Relaxed surfaces of Zr2Pd (I4/mmm)

Miller indices refer to the conventional cell with roughly a = 3.3 Å, c = 10.9 Å. A slab's termination, or an adsorbate's site, needn't be the most stable one. Unless it was free, the lattice is the bulk crystal's, which may come from another functional.

A (103) slab (4 Pd and 8 Zr atoms), relaxed in RPBE:
12
Lattice="3.3653 0 0 -1.6827 7.4465 0 0 0 22.5664" pbc="T T F"
Zr 0 0.505 7.616
Zr 0 5.316 7.574
Pd 1.683 2.934 7.78
Pd 1.683 0.603 9.875
Zr 0 3.02 9.977
Zr 1.683 5.682 10.138
Zr 0 0.688 12.429
Zr 1.683 3.35 12.59
Pd 0 5.767 12.691
Pd 0 3.436 14.786
Zr 1.683 5.865 14.95
Zr 1.683 1.054 14.992

A (103) slab with H added as an adsorbate (1 H, 8 Pd and 16 Zr atoms), relaxed in RPBE with the first 12 atoms held:
25
Lattice="6.7306 0 0 -1.6827 7.4465 0 0 0 22.5664" pbc="T T F"
Zr 0 5.316 6.324
Zr 3.365 5.316 6.324
Zr 0 0.505 6.366
Zr 3.365 0.505 6.366
Pd 1.683 2.934 6.53
Pd 5.048 2.934 6.53
Pd 1.683 0.603 8.625
Pd 5.048 0.603 8.625
Zr 0 3.02 8.727
Zr 3.365 3.02 8.727
Zr 1.683 5.682 8.888
Zr 5.048 5.682 8.888
Zr -0.004 0.696 11.176
Zr 3.366 0.703 11.176
Zr 5.047 3.366 11.342
Zr 1.683 3.356 11.352
Pd 0.004 5.782 11.44
Pd 3.36 5.778 11.457
Pd 3.377 3.406 13.526
Pd -0.012 3.495 13.543
Zr 1.675 5.884 13.68
Zr 5.053 5.904 13.748
Zr 1.665 1.056 13.767
Zr 5.065 1.065 13.771
H -0.003 0.213 14.857

A (103) slab with H added as an adsorbate (1 H, 8 Pd and 16 Zr atoms), relaxed in RPBE with the first 12 atoms held:
25
Lattice="6.7306 0 0 -1.6827 7.4465 0 0 0 22.5664" pbc="T T F"
Zr 0 5.316 6.324
Zr 3.365 5.316 6.324
Zr 0 0.505 6.366
Zr 3.365 0.505 6.366
Pd 1.683 2.934 6.53
Pd 5.048 2.934 6.53
Pd 1.683 0.603 8.625
Pd 5.048 0.603 8.625
Zr 0 3.02 8.727
Zr 3.365 3.02 8.727
Zr 1.683 5.682 8.888
Zr 5.048 5.682 8.888
Zr 0.005 0.73 11.195
Zr 3.358 0.709 11.191
Zr 1.691 3.393 11.338
Zr 5.038 3.379 11.34
Pd -0.032 5.811 11.43
Pd 3.392 5.833 11.443
Pd -0.019 3.411 13.529
Pd 3.383 3.487 13.541
Zr 5.043 1.063 13.747
Zr 1.695 5.875 13.695
Zr 5.036 5.887 13.726
Zr 1.688 1.118 13.77
H 0.011 6.695 14.712
